Relaxed structures from a DFT study of these cases:
- an inhibitor layer of phenol (bound by phenol → C6H5O* + ½ H2) on bare W(110)
- a full inhibitor layer of phenol (bound by phenol → C6H5O* + ½ H2) on bare W(110)

They can include metastable forms and reference structures, such as a clean host or a free molecule. Learned potentials proposed many of the starting structures, and made any amorphous part.

A slab (C18H15O3W84), relaxed in r2SCAN+rVV10 with the first 42 atoms held:
120
Lattice="12.9382 0 0 -5.9863 11.47 0 0 0 25" pbc="T T F"
W 3.862 0.273 6
W 11.586 0.819 6
W 6.373 1.365 6
W 1.159 1.912 6
W 8.883 2.458 6
W 3.669 3.004 6
W -1.545 3.55 6
W 6.179 4.096 6
W 0.965 4.643 6
W 8.69 5.189 6
W 3.476 5.735 6
W -1.738 6.281 6
W 5.986 6.827 6
W 0.772 7.374 6
W 8.497 7.92 6
W 3.283 8.466 6
W -1.931 9.012 6
W 5.793 9.558 6
W 0.579 10.104 6
W -4.635 10.651 6
W 3.09 11.197 6
W 0 0 8.235
W 7.724 0.546 8.235
W 2.51 1.092 8.235
W 10.235 1.639 8.235
W 5.021 2.185 8.235
W -0.193 2.731 8.235
W 7.531 3.277 8.235
W 2.317 3.823 8.235
W 10.042 4.37 8.235
W 4.828 4.916 8.235
W -0.386 5.462 8.235
W 7.338 6.008 8.235
W 2.124 6.554 8.235
W -3.09 7.101 8.235
W 4.635 7.647 8.235
W -0.579 8.193 8.235
W 7.145 8.739 8.235
W 1.931 9.285 8.235
W -3.283 9.832 8.235
W 4.441 10.378 8.235
W -0.772 10.924 8.235
W 1.153 1.92 10.447
W -1.535 3.54 10.444
W 0.577 10.114 10.445
W 3.855 0.266 10.487
W 11.586 0.812 10.459
W 6.382 1.366 10.482
W 8.901 2.461 10.465
W 3.661 3.023 10.481
W 6.181 4.089 10.493
W 0.976 4.666 10.48
W 8.685 5.17 10.484
W 3.495 5.749 10.474
W -1.735 6.259 10.459
W 5.982 6.802 10.459
W 0.764 7.398 10.451
W 8.494 7.928 10.48
W 3.269 8.468 10.452
W -1.932 9.014 10.491
W 5.79 9.549 10.475
W -4.629 10.666 10.466
W 3.083 11.186 10.481
W 7.756 0.551 12.61
W 10.238 1.619 12.611
W -0.208 2.71 12.584
W 2.296 3.818 12.601
W -0.409 5.463 12.604
W -0.565 8.187 12.578
W 7.172 8.761 12.6
W 6.948 11.454 12.609
W 2.492 1.1 12.707
W 5.017 2.223 12.735
W 10.052 4.346 12.704
W 7.359 6.013 12.671
W 2.063 6.553 12.717
W -3.055 7.105 12.738
W 4.631 7.682 12.658
W 1.942 9.262 12.711
W 4.487 10.394 12.663
W -0.755 10.944 12.703
W 7.532 3.245 12.783
W 4.769 4.963 12.793
W -3.287 9.822 12.803
C 3.902 8.992 14.615
C 3.834 6.507 14.7
C 5.593 0.812 14.822
C 3.444 2.068 14.809
O 7.565 3.346 14.811
C 8.274 4.477 14.77
O 4.459 5.3 14.773
C -2.481 5.632 14.792
C 8.341 6.945 14.811
C 4.611 7.721 14.831
O -3.217 9.911 14.829
C -2.545 11.066 14.778
C 2.7 0.834 14.9
C 4.895 2.084 14.903
C 9.714 4.397 14.894
C 7.56 5.736 14.864
C 2.379 6.554 14.876
C -3.147 6.925 14.901
C 1.731 7.857 14.873
C 2.456 9.096 14.872
H 4.482 9.881 14.931
C -1.095 11.021 14.89
H 2.948 2.98 15.144
H -1.441 5.609 15.126
H 7.875 7.873 15.145
H 6.63 0.834 15.156
H 6.588 5.713 15.346
H 0.711 7.871 15.252
H 1.744 0.804 15.407
H 5.386 2.917 15.39
H 10.132 3.541 15.408
H 1.925 5.744 15.436
H -2.66 7.747 15.411
H 5.56 7.692 15.35
H -0.663 10.189 15.435
H 2.095 9.914 15.487
